Relaxed structures: P21/c La2Si2O7(001) on I41/amd GdVO4(110)

2 cells of La2Si2O7(001) on 3 of GdVO4(110), with [1-10] along [1-10]; the film is strained by +4.4% and −3.1% in the plane and −0.5% along its normal. The learned potential PET-MAD placed the film on the substrate, for up to three pairs of terminations. DFT then relaxed up to 6 Å on each side of the interface, with the rest of the substrate held and the rest of the film rigid, and the same atoms of each slab alone.

The interface (24 Gd, 24 La, 180 O, 24 Si and 24 V atoms), relaxed in r2SCAN+rVV10:
276
Lattice="-8.5894 5.3591 0 -0.7208 -10.7182 0 0 0 53.76" pbc="T T F"
O -2.048 -9.49 6.82
O -2.007 -6.587 6.814
O -4.67 -4.131 6.82
O -4.63 -1.228 6.814
O -7.293 1.228 6.82
O -7.253 4.131 6.814
V -2.033 -8.037 7.684
V -4.656 -2.678 7.684
V -7.279 2.681 7.684
Gd -6.33 -5.358 7.912
Gd -0.363 -5.358 7.912
Gd -2.986 0.001 7.912
O -3.47 -8.411 8.631
O -0.602 -7.664 8.641
O -6.093 -3.052 8.631
O -3.225 -2.304 8.641
O -8.716 2.307 8.631
O -5.848 3.055 8.641
O -4.73 -5.779 9.386
O -7.93 -4.934 9.38
O -1.963 -4.934 9.38
O -7.352 -0.42 9.386
O -1.386 -0.42 9.386
O -4.586 0.425 9.38
Gd -7.638 -2.679 10.244
Gd -1.672 -2.679 10.244
Gd -4.295 2.68 10.244
V -3.344 -5.358 10.296
V -5.967 0.001 10.296
V 0 0.001 10.296
O -0.917 -9.306 11.218
O -3.143 -6.774 11.211
O -3.54 -3.947 11.218
O -5.766 -1.415 11.211
O -6.163 1.412 11.218
O -8.389 3.944 11.211
O -6.133 -6.782 11.845
O -6.519 -3.937 11.842
O -0.553 -3.937 11.842
O -8.755 -1.423 11.845
O -2.789 -1.423 11.845
O -3.176 1.422 11.842
Gd -2.032 -8.039 12.77
V -6.327 -5.359 12.77
V -0.36 -5.359 12.77
Gd -4.655 -2.68 12.77
V -2.983 0 12.77
Gd -7.278 2.68 12.77
O -7.694 -5.793 13.701
O -1.728 -5.793 13.701
O -4.96 -4.925 13.701
O -4.351 -0.434 13.701
O -7.582 0.434 13.701
O -1.616 0.434 13.701
O -3.648 -7.605 14.371
O -9.006 -3.113 14.371
O -3.039 -3.113 14.371
O -6.271 -2.246 14.371
O -0.304 -2.246 14.371
O -5.662 2.246 14.371
Gd -3.344 -5.359 15.301
V -7.638 -2.68 15.301
V -1.672 -2.68 15.301
Gd -5.966 0 15.301
Gd 0 0 15.301
V -4.295 2.68 15.301
O -5.227 -6.62 16.232
O -7.427 -4.099 16.232
O -1.46 -4.099 16.232
O -7.85 -1.261 16.232
O -1.883 -1.261 16.232
O -4.083 1.261 16.232
O -1.821 -9.458 16.902
O -2.244 -6.62 16.902
O -4.444 -4.098 16.902
O -4.867 -1.261 16.902
O -7.066 1.261 16.902
O -7.489 4.099 16.902
V -2.032 -8.039 17.832
Gd -6.327 -5.359 17.832
Gd -0.36 -5.359 17.832
V -4.655 -2.68 17.832
Gd -2.983 0 17.832
V -7.278 2.68 17.832
O -3.4 -8.473 18.763
O -0.665 -7.605 18.763
O -6.023 -3.113 18.763
O -3.288 -2.246 18.763
O -8.646 2.246 18.763
O -5.911 3.113 18.763
O -4.711 -5.793 19.433
O -7.943 -4.925 19.433
O -1.976 -4.925 19.433
O -7.334 -0.434 19.433
O -1.367 -0.434 19.433
O -4.599 0.434 19.433
V -3.344 -5.359 20.363
Gd -7.638 -2.68 20.363
Gd -1.672 -2.68 20.363
V -5.966 0 20.363
V 0 0 20.363
Gd -4.295 2.68 20.363
O -3.541 -3.918 21.241
O -5.76 -1.453 21.225
O -0.903 -9.314 21.327
O -3.133 -6.739 21.342
O -6.194 1.386 21.339
O -8.373 3.929 21.27
O -6.52 -3.968 21.936
O -3.009 1.436 21.854
O -6.183 -6.807 21.965
O -0.612 -3.944 22.037
O -8.719 -1.392 22.026
O -2.635 -1.423 21.973
Gd -4.628 -2.688 22.775
V -2.868 0.043 22.814
V -6.36 -5.386 22.881
Gd -1.989 -8.029 22.985
V -0.367 -5.353 22.965
Gd -7.438 2.726 22.981
O -4.394 -0.308 23.468
O -7.745 -5.801 23.83
O -4.995 -5.024 23.806
O -1.735 -5.823 23.89
O -7.613 0.475 23.916
O -1.643 0.524 23.917
O -6.162 -2.162 24.328
O -3.134 -3.266 24.353
O -5.751 2.343 24.505
O -3.717 -7.627 24.638
O -8.878 -2.976 24.607
O -0.751 -2.062 24.655
Gd -5.686 0.002 25.2
Gd -3.311 -5.348 25.435
V -7.423 -2.528 25.42
V -5.169 -7.855 25.5
V -2.261 -2.365 25.539
Gd -9.13 -5.25 25.571
O -3.619 -1.2 25.966
O -5.34 -6.446 26.38
O -7.066 -3.839 26.373
O -7.199 -1.13 26.456
O -2.155 -3.713 26.631
O -4.514 1.505 26.61
O -1.739 -9.199 26.834
O -1.329 -1.182 26.884
O -2.091 -6.497 27.01
O -7.621 4.6 27.634
Si -1.563 -7.867 27.705
La -2.918 0.307 27.835
Si -0.297 -1.661 28.044
O -8.271 2.233 28.198
O -8.76 -2.123 28.421
La -0.879 -5 28.551
La -6.519 -2.353 28.701
O -2.506 -8.242 28.996
La -5.854 3.615 28.981
O -6.902 -4.701 29.229
O -7.042 -0.056 29.246
O -3.911 -1.36 29.282
O -4.364 -6.268 29.357
O -1.283 -1.357 29.357
O -2.625 -3.74 29.728
O -4.01 1.896 29.783
Si -3.653 -7.593 29.948
Si -2.632 -2.151 29.969
Si -7.06 0.6 30.73
Si -7.247 -4.63 30.804
O -6.585 2.14 30.884
O -8.689 0.481 31.134
O -8.83 -4.782 31.173
O -6.55 -3.205 31.179
O -3.151 -7.173 31.421
O -6.467 -5.894 31.482
La -4.149 -4.864 31.506
O -2.726 -1.777 31.536
La -3.917 0.359 31.614
O -6.203 -0.339 31.733
Si -0.956 -10.086 32.649
O -1.815 0.943 32.589
Si -0.634 -4.731 32.689
O -2.213 -4.432 32.734
La -6.761 -2.132 33.339
La -6.4 3.227 33.339
O -8.859 -3.506 33.48
O -8.498 1.853 33.48
O -4.92 -3.625 33.631
O -8.952 -0.723 33.551
O -4.56 1.734 33.631
O -8.591 4.636 33.551
O -4.432 -6.162 33.733
O -4.072 -0.803 33.733
La -2.469 -7.458 33.824
La -2.109 -2.099 33.824
Si -5.12 -4.954 34.562
Si -4.759 0.405 34.562
O -6.677 -5.371 34.687
O -6.317 -0.012 34.687
O -7.431 -2.556 35.648
O -7.071 2.803 35.648
La -8.659 -4.826 35.71
La -8.299 0.533 35.71
O -2.314 -8.863 35.831
O -1.953 -3.504 35.831
O -2.076 -6.081 36.041
O -4.407 -4.726 36.011
O -1.716 -0.722 36.041
O -4.046 0.633 36.011
Si -2.857 -4.716 36.492
Si -2.496 0.643 36.492
Si -7.297 -2.309 37.237
Si -6.936 3.05 37.237
O -5.746 -2.302 37.717
O -8.076 -0.943 37.686
O -5.386 3.057 37.717
O -7.716 4.416 37.686
O -8.203 -3.519 37.898
O -7.842 1.84 37.898
La -1.856 -7.554 38.02
La -1.495 -2.195 38.02
O -2.72 -4.472 38.082
O -2.36 0.887 38.082
O -3.839 -7.018 39.046
O -3.479 -1.659 39.046
Si -5.397 -7.436 39.168
Si -5.037 -2.077 39.168
La -8.043 -4.924 39.904
La -7.683 0.435 39.904
O -6.087 -6.228 39.996
O -5.726 -0.869 39.996
O -5.237 -3.406 40.097
O -4.877 1.953 40.097
O -1.651 -8.884 40.25
O -1.2 -6.306 40.178
O -1.291 -3.525 40.25
O -0.839 -0.947 40.178
La -3.392 -4.894 40.391
La -3.032 0.465 40.391
Si -0.958 -7.657 41.066
O -7.97 -2.626 41.11
Si -0.597 -2.298 41.066
O -7.61 2.734 41.11
O -7.362 -5.256 42.238
La -5.932 -2.196 42.195
O -7.002 0.103 42.238
La -5.572 3.163 42.195
O -4.029 -6.356 42.252
O -3.669 -0.997 42.252
O -1.635 -7.49 42.54
O -3.539 -3.616 42.533
O -1.274 -2.131 42.54
O -3.178 1.743 42.533
Si -3.199 -7.579 43
Si -2.838 -2.22 43
Si -7.253 -4.98 43.816
Si -6.892 0.379 43.816
O -6.157 -3.793 44.166
O -5.796 1.566 44.166
O -3.507 -7.313 44.543
O -6.646 -6.339 44.468
La -3.923 -5.008 44.499
O -8.616 -4.378 44.506
O -3.146 -1.954 44.543
O -6.285 -0.98 44.468
La -3.563 0.351 44.499
O -8.255 0.981 44.506
O -2.106 -4.567 45.628
O -1.746 0.792 45.628
Si -0.932 -10.283 45.862
Si -0.571 -4.924 45.862
O -8.943 -1.16 45.908
O -8.583 4.199 45.908
La -7.416 -2.596 46.008
La -7.055 2.764 46.008
O -8.691 -4.147 47.011
O -8.331 1.212 47.011

The strained slab of P21/c La2Si2O7(001) alone (24 La, 84 O and 24 Si atoms), relaxed in r2SCAN+rVV10:
132
Lattice="-8.5894 5.3591 0 -0.7208 -10.7182 0 0 0 33.6" pbc="T T F"
O -1.335 -1.038 6.587
O -1.251 -9.165 7.018
O -1.775 -6.499 7.198
O -0.786 -3.538 7.201
Si -0.495 -2.011 7.549
La -2.3 0.481 7.747
Si -1.109 -7.809 7.821
O -7.526 3.594 7.841
O -8.277 -1.996 8.458
La -1.114 -5.006 8.692
O -1.28 -1.63 9.061
O -7 0.377 9.127
O -2.057 -8.109 9.207
O -6.908 -4.704 9.2
La -6.213 -2 9.223
La -5.772 3.602 9.156
O -3.839 -1.07 9.301
O -4.131 -6.215 9.352
O -3.736 1.942 9.643
O -2.97 -3.595 9.803
Si -3.407 -7.542 9.925
Si -2.635 -2.023 9.921
Si -6.986 0.674 10.701
Si -7.271 -4.636 10.758
O -6.318 2.078 11.124
O -8.844 -4.736 11.179
O -8.581 0.566 11.177
O -6.514 -3.275 11.261
O -6.503 -5.92 11.444
O -6.149 -0.555 11.396
O -3.131 -7.169 11.484
La -4.158 -4.879 11.509
O -2.51 -1.543 11.47
La -3.835 0.509 11.579
Si -0.934 -10.024 12.669
Si -0.597 -4.663 12.705
O -2.171 -4.355 12.688
O -1.789 1.027 12.653
La -6.728 -2.069 13.351
La -6.367 3.29 13.351
O -8.826 -3.443 13.492
O -8.465 1.916 13.492
O -4.887 -3.562 13.643
O -8.919 -0.661 13.563
O -4.527 1.797 13.643
O -8.558 4.699 13.563
O -4.399 -6.099 13.746
O -4.038 -0.74 13.746
La -2.436 -7.395 13.836
La -2.076 -2.036 13.836
Si -5.087 -4.891 14.574
Si -4.726 0.468 14.574
O -6.644 -5.308 14.7
O -6.284 0.051 14.7
La -8.626 -4.763 15.722
O -7.398 -2.493 15.66
La -8.266 0.596 15.722
O -7.038 2.866 15.66
O -2.28 -8.8 15.843
O -1.92 -3.441 15.843
O -4.374 -4.664 16.023
O -4.013 0.696 16.023
O -2.043 -6.018 16.053
O -1.683 -0.659 16.053
Si -2.824 -4.653 16.504
Si -2.463 0.706 16.504
Si -7.263 -2.246 17.249
Si -6.903 3.113 17.249
O -5.713 -2.239 17.729
O -8.043 -0.88 17.698
O -5.353 3.12 17.729
O -7.683 4.479 17.698
O -8.169 -3.456 17.91
O -7.809 1.903 17.91
La -1.823 -7.491 18.033
La -1.462 -2.132 18.033
O -2.687 -4.41 18.094
O -2.327 0.95 18.094
O -3.806 -6.955 19.058
O -3.446 -1.596 19.058
Si -5.364 -7.373 19.18
Si -5.004 -2.014 19.18
La -8.01 -4.861 19.916
La -7.65 0.498 19.916
O -6.053 -6.165 20.008
O -5.693 -0.806 20.008
O -5.204 -3.343 20.109
O -4.844 2.016 20.109
O -1.167 -6.243 20.19
O -0.806 -0.884 20.19
O -1.618 -8.822 20.262
O -1.257 -3.462 20.262
La -3.359 -4.831 20.403
La -2.999 0.528 20.403
Si -0.924 -7.595 21.078
O -7.937 -2.563 21.122
Si -0.564 -2.236 21.078
O -7.577 2.796 21.122
La -5.899 -2.133 22.207
La -5.539 3.226 22.207
O -3.996 -6.293 22.264
O -7.329 -5.193 22.25
O -3.636 -0.934 22.264
O -6.968 0.166 22.25
O -3.506 -3.553 22.546
O -3.145 1.806 22.546
O -1.602 -7.427 22.552
O -1.241 -2.068 22.552
Si -3.166 -7.516 23.012
Si -2.805 -2.157 23.012
Si -7.219 -4.917 23.828
Si -6.859 0.442 23.828
O -6.123 -3.73 24.178
O -5.763 1.629 24.178
O -6.613 -6.277 24.48
La -3.89 -4.946 24.511
O -8.583 -4.315 24.518
O -6.252 -0.917 24.48
La -3.529 0.413 24.511
O -8.222 1.044 24.518
O -3.474 -7.25 24.555
O -3.113 -1.891 24.555
O -2.073 -4.504 25.64
O -1.713 0.855 25.64
Si -0.899 -10.22 25.875
Si -0.538 -4.861 25.875
O -8.91 -1.097 25.92
O -8.55 4.262 25.92
La -7.383 -2.533 26.02
La -7.022 2.826 26.02
O -8.658 -4.084 27.023
O -8.297 1.275 27.023

The interface (24 Gd, 24 La, 180 O, 24 Si and 24 V atoms), relaxed in r2SCAN+rVV10:
276
Lattice="-8.5894 5.3591 0 -0.7208 -10.7182 0 0 0 56" pbc="T T F"
O -2.048 -9.49 7.447
O -2.007 -6.587 7.44
O -4.67 -4.131 7.447
O -4.63 -1.228 7.44
O -7.293 1.228 7.447
O -7.253 4.131 7.44
V -2.033 -8.037 8.311
V -4.656 -2.678 8.311
V -7.279 2.681 8.311
Gd -6.33 -5.358 8.538
Gd -0.363 -5.358 8.538
Gd -2.986 0.001 8.538
O -3.47 -8.411 9.258
O -0.602 -7.664 9.268
O -6.093 -3.052 9.258
O -3.225 -2.304 9.268
O -8.716 2.307 9.258
O -5.848 3.055 9.268
O -4.73 -5.779 10.012
O -7.93 -4.934 10.007
O -1.963 -4.934 10.007
O -7.352 -0.42 10.012
O -1.386 -0.42 10.012
O -4.586 0.425 10.007
V -3.344 -5.358 10.923
Gd -7.638 -2.679 10.871
Gd -1.672 -2.679 10.871
V -5.967 0.001 10.923
V 0 0.001 10.923
Gd -4.295 2.68 10.871
O -0.917 -9.306 11.845
O -3.143 -6.774 11.838
O -3.54 -3.947 11.845
O -5.766 -1.415 11.838
O -6.163 1.412 11.845
O -8.389 3.944 11.838
O -6.133 -6.782 12.471
O -6.519 -3.937 12.469
O -0.553 -3.937 12.469
O -8.755 -1.423 12.471
O -2.789 -1.423 12.471
O -3.176 1.422 12.469
Gd -2.032 -8.039 13.397
V -6.327 -5.359 13.397
V -0.36 -5.359 13.397
Gd -4.655 -2.68 13.397
V -2.983 0 13.397
Gd -7.278 2.68 13.397
O -7.694 -5.793 14.328
O -1.728 -5.793 14.328
O -4.96 -4.925 14.328
O -4.351 -0.434 14.328
O -7.582 0.434 14.328
O -1.616 0.434 14.328
O -3.648 -7.605 14.998
O -9.006 -3.113 14.998
O -3.039 -3.113 14.998
O -6.271 -2.246 14.998
O -0.304 -2.246 14.998
O -5.662 2.246 14.998
Gd -3.344 -5.359 15.928
V -7.638 -2.68 15.928
V -1.672 -2.68 15.928
Gd -5.966 0 15.928
Gd 0 0 15.928
V -4.295 2.68 15.928
O -5.227 -6.62 16.859
O -7.427 -4.099 16.859
O -1.46 -4.099 16.859
O -7.85 -1.261 16.859
O -1.883 -1.261 16.859
O -4.083 1.261 16.859
O -1.821 -9.458 17.529
O -2.244 -6.62 17.529
O -4.444 -4.098 17.529
O -4.867 -1.261 17.529
O -7.066 1.261 17.529
O -7.489 4.099 17.529
V -2.032 -8.039 18.459
Gd -6.327 -5.359 18.459
Gd -0.36 -5.359 18.459
V -4.655 -2.68 18.459
Gd -2.983 0 18.459
V -7.278 2.68 18.459
O -3.4 -8.473 19.39
O -0.665 -7.605 19.39
O -6.023 -3.113 19.39
O -3.288 -2.246 19.39
O -8.646 2.246 19.39
O -5.911 3.113 19.39
O -4.711 -5.793 20.06
O -7.943 -4.925 20.06
O -1.976 -4.925 20.06
O -7.334 -0.434 20.06
O -1.367 -0.434 20.06
O -4.599 0.434 20.06
V -3.344 -5.359 20.99
Gd -7.638 -2.68 20.99
Gd -1.672 -2.68 20.99
V -5.966 0 20.99
V 0 0 20.99
Gd -4.295 2.68 20.99
O -0.924 -9.312 21.93
O -3.135 -6.777 21.924
O -3.567 -3.94 21.917
O -5.767 -1.403 21.935
O -6.17 1.422 21.9
O -8.388 3.932 21.894
O -6.162 -6.73 22.529
O -0.561 -3.985 22.538
O -6.598 -3.899 22.629
O -8.715 -1.443 22.621
O -2.766 -1.412 22.636
O -3.179 1.414 22.662
V -0.383 -5.374 23.503
V -6.36 -5.343 23.498
Gd -7.296 2.685 23.465
Gd -1.999 -8.071 23.576
Gd -4.692 -2.66 23.557
V -2.945 -0.004 23.587
O -1.78 -5.809 24.363
O -4.973 -4.919 24.382
O -7.671 -5.808 24.483
O -4.331 -0.441 24.528
O -1.573 0.414 24.497
O -7.62 0.455 24.459
O -5.598 2.157 24.906
O -0.324 -2.168 24.953
O -3.158 -3.091 25.167
O -3.506 -7.677 25.291
O -9.067 -2.992 25.331
O -6.263 -2.232 25.282
Gd -3.385 -5.289 25.95
V -1.65 -2.66 25.938
Gd -6.028 0.022 25.93
V -4.334 2.666 25.951
Gd -8.422 5.162 26.201
V -7.672 -2.626 26.255
O -1.274 -4.197 26.574
O -5.386 -6.6 26.725
O -1.756 -1.313 26.912
O -4.493 1.447 27.147
O -7.563 -4.019 27.154
O -7.719 -1.124 27.169
O -7.654 3.811 27.844
O -3.321 -5.035 28.1
La -0.799 -5.163 28.744
La -5.3 3.271 28.979
O -7.118 1.58 29.128
Si -8.154 2.916 29.121
O -1.03 -3.011 29.206
Si -3.733 -5.253 29.672
O -5.246 -5.681 29.905
O -2.592 -6.382 30.046
O -7.627 3.784 30.435
O -3.476 -3.902 30.523
O -8.343 -0.731 30.649
O -4.022 1.965 30.554
La -5.87 -0.296 30.792
La -1.876 -8.475 30.851
O -5.977 -2.657 30.857
O -1.319 -0.117 30.893
O -8.416 -4.376 31.323
O -3.872 -1.441 31.347
Si -4.464 -2.961 31.399
Si -8.398 4.878 31.404
Si -8.63 -0.628 32.242
Si -4.066 2.1 32.176
O -0.917 -7.273 32.697
O -5.34 -7.171 32.656
O -0.667 -4.552 32.664
O -4.976 0.871 32.698
O -3.266 -8.822 32.772
O -4.642 -3.507 32.921
O -7.138 -0.788 32.894
O -8.567 4.345 32.923
La -7.09 -3.406 33.004
La -2.462 -0.745 33.035
Si -5.719 -6.681 34.172
O -6.715 -5.42 34.171
Si -1.054 -4.013 34.164
O -2.063 -2.762 34.155
La -2.155 -7.67 34.835
La -6.089 0.368 34.835
O -4.383 -6.322 35.047
O -1.843 -5.182 34.976
O -8.317 1.717 35.047
O -5.777 2.857 34.976
O -8.594 -3.308 35.127
O -3.939 -0.628 35.127
O -6.101 -2.631 35.23
O -1.446 0.048 35.23
La -4.074 -3.824 35.32
La -8.008 4.214 35.32
Si -7.488 -2.545 36.057
Si -2.833 0.135 36.057
O -7.798 -0.962 36.183
O -3.143 1.717 36.183
O -2.068 -6.881 37.144
O -6.003 1.157 37.144
La -5.225 -7.46 37.206
La -0.57 -4.781 37.206
O -7.398 -6.026 37.327
O -2.743 -3.347 37.327
O -5.138 -4.783 37.537
O -7.379 -3.285 37.507
O -0.483 -2.103 37.537
O -2.724 -0.605 37.507
Si -6.707 -4.682 37.988
Si -2.052 -2.002 37.988
Si -2.231 -7.111 38.733
Si -6.166 0.927 38.733
O -1.556 -8.507 39.213
O -3.801 -7.012 39.182
O -5.49 -0.468 39.213
O -7.735 1.027 39.182
O -1.543 -5.766 39.394
O -5.477 2.273 39.394
La -3.718 -4.333 39.516
La -7.652 3.705 39.516
O -6.866 -4.912 39.578
O -2.211 -2.232 39.578
O -5.071 -2.788 40.542
O -0.416 -0.108 40.542
Si -1.446 -9.243 40.664
Si -5.381 -1.204 40.664
La -4.866 -7.97 41.4
La -8.8 0.068 41.4
O -2.834 -9.155 41.492
O -6.768 -1.116 41.492
O -8.93 -3.12 41.593
O -4.275 -0.44 41.593
O -7.088 -6.612 41.746
O -4.55 -5.471 41.674
O -2.433 -3.933 41.746
O -8.485 2.568 41.674
La -6.782 -4.123 41.887
La -2.127 -1.443 41.887
O -2.243 -6.367 42.606
Si -3.23 -5.095 42.562
O -6.177 1.671 42.606
Si -7.164 2.944 42.562
La -1.826 -8.365 43.718
La -5.76 -0.326 43.718
O -4.281 -8.178 43.77
O -8.215 -0.139 43.77
O -5.761 -2.986 43.863
O -1.106 -0.307 43.863
O -8.037 -4.58 44.043
O -3.382 -1.9 44.043
O -3.645 -4.583 44.057
O -7.579 3.455 44.057
Si -4.27 -3.166 44.524
Si -8.204 4.873 44.524
Si -8.402 -0.607 45.318
Si -3.747 2.073 45.318
O -0.519 -7.434 45.408
O -4.454 0.605 45.408
O -2.958 -9.03 45.835
O -6.892 -0.992 45.835
La -7.106 -3.362 45.88
La -2.451 -0.683 45.88
O -4.511 -3.084 46.129
O -8.445 4.955 46.129
O -5.27 -7.519 46.158
O -0.615 -4.839 46.158
O -6.403 -5.269 47.124
O -1.748 -2.59 47.124
Si -5.389 -6.56 47.465
Si -0.734 -3.881 47.465
O -3.957 -5.999 47.884
O -7.891 2.04 47.884
La -3.602 -3.927 48.153
La -7.536 4.112 48.153
O -6.236 -7.26 48.647
O -1.581 -4.581 48.647

The strained slab of P21/c La2Si2O7(001) alone (24 La, 84 O and 24 Si atoms), relaxed in r2SCAN+rVV10:
132
Lattice="-8.5894 5.3591 0 -0.7208 -10.7182 0 0 0 33.6" pbc="T T F"
O -2.788 -4.461 6.499
O -6.722 3.578 6.499
La -5.412 -7.743 7.03
La -0.757 -5.064 7.03
O -5.11 -5.643 7.235
O -0.455 -2.963 7.235
Si -3.648 -5.167 7.669
Si -7.583 2.872 7.669
O -2.692 -6.513 7.966
O -6.627 1.526 7.966
O -3.712 -4.228 8.999
O -8.481 -0.634 9.032
O -3.826 2.046 9.031
O -7.646 3.81 8.999
La -1.916 -8.391 9.285
O -6.039 -2.725 9.326
La -5.851 -0.352 9.285
O -1.384 -0.046 9.326
O -8.49 -4.316 9.766
Si -4.532 -3.111 9.847
O -3.835 -1.636 9.766
Si -8.466 4.928 9.847
Si -8.696 -0.543 10.643
Si -4.041 2.137 10.643
O -5.381 -7.154 11.099
O -0.984 -7.178 11.119
O -0.726 -4.475 11.099
O -4.918 0.861 11.119
O -3.263 -8.764 11.286
O -7.198 -0.725 11.286
O -4.728 -3.597 11.387
O -0.073 -0.917 11.387
La -7.177 -3.384 11.462
La -2.522 -0.704 11.462
Si -5.777 -6.645 12.609
O -6.79 -5.398 12.602
Si -1.121 -3.965 12.609
O -2.135 -2.719 12.602
La -2.217 -7.628 13.277
La -6.152 0.411 13.277
O -1.906 -5.139 13.417
O -5.84 2.899 13.417
O -4.446 -6.279 13.489
O -8.38 1.76 13.489
O -8.657 -3.265 13.568
O -4.002 -0.586 13.568
O -6.164 -2.589 13.671
O -1.508 0.091 13.671
La -4.137 -3.782 13.761
La -8.071 4.257 13.761
Si -7.551 -2.502 14.499
Si -2.896 0.177 14.499
O -7.861 -0.92 14.625
O -3.206 1.76 14.625
La -5.288 -7.418 15.648
O -2.131 -6.839 15.585
La -0.633 -4.738 15.648
O -6.066 1.2 15.585
O -7.461 -5.984 15.768
O -2.806 -3.304 15.768
O -7.442 -3.242 15.949
O -2.787 -0.563 15.949
O -5.201 -4.74 15.979
O -0.546 -2.061 15.979
Si -6.77 -4.639 16.43
Si -2.115 -1.96 16.43
Si -2.294 -7.069 17.175
Si -6.229 0.97 17.175
O -3.864 -6.969 17.624
O -7.798 1.07 17.624
O -1.619 -8.464 17.654
O -5.553 -0.425 17.654
O -1.606 -5.723 17.836
O -5.54 2.316 17.836
O -6.929 -4.869 18.019
La -3.781 -4.291 17.958
O -2.274 -2.189 18.019
La -7.715 3.748 17.958
O -5.134 -2.745 18.984
O -0.479 -0.065 18.984
Si -1.509 -9.2 19.106
Si -5.444 -1.162 19.106
La -4.929 -7.928 19.841
La -8.863 0.111 19.841
O -2.897 -9.112 19.933
O -6.831 -1.073 19.933
O -8.993 -3.077 20.035
O -4.338 -0.397 20.035
O -4.613 -5.428 20.116
O -8.547 2.61 20.116
O -7.151 -6.569 20.188
O -2.496 -3.89 20.188
La -6.845 -4.08 20.329
La -2.19 -1.4 20.329
O -2.306 -6.325 21.048
Si -3.293 -5.052 21.003
O -6.24 1.714 21.048
Si -7.227 2.987 21.003
La -1.889 -8.322 22.159
O -4.344 -8.135 22.212
La -5.823 -0.283 22.159
O -8.278 -0.096 22.212
O -5.824 -2.944 22.305
O -1.169 -0.264 22.305
O -8.1 -4.537 22.485
O -3.708 -4.541 22.498
O -3.445 -1.858 22.485
O -7.642 3.498 22.498
Si -4.333 -3.123 22.965
Si -8.267 4.915 22.965
O -0.582 -7.391 23.85
Si -8.465 -0.564 23.76
O -4.517 0.648 23.85
Si -3.81 2.116 23.76
O -3.021 -8.988 24.276
La -7.169 -3.32 24.322
O -6.955 -0.949 24.276
La -2.514 -0.64 24.322
O -5.333 -7.476 24.6
O -0.678 -4.796 24.6
O -4.574 -3.041 24.57
O -8.508 4.997 24.57
O -6.466 -5.227 25.566
O -1.811 -2.547 25.566
Si -5.452 -6.517 25.907
Si -0.797 -3.838 25.907
O -4.019 -5.956 26.326
O -7.954 2.082 26.326
La -3.665 -3.885 26.594
La -7.599 4.154 26.594
O -6.299 -7.218 27.089
O -1.644 -4.538 27.089
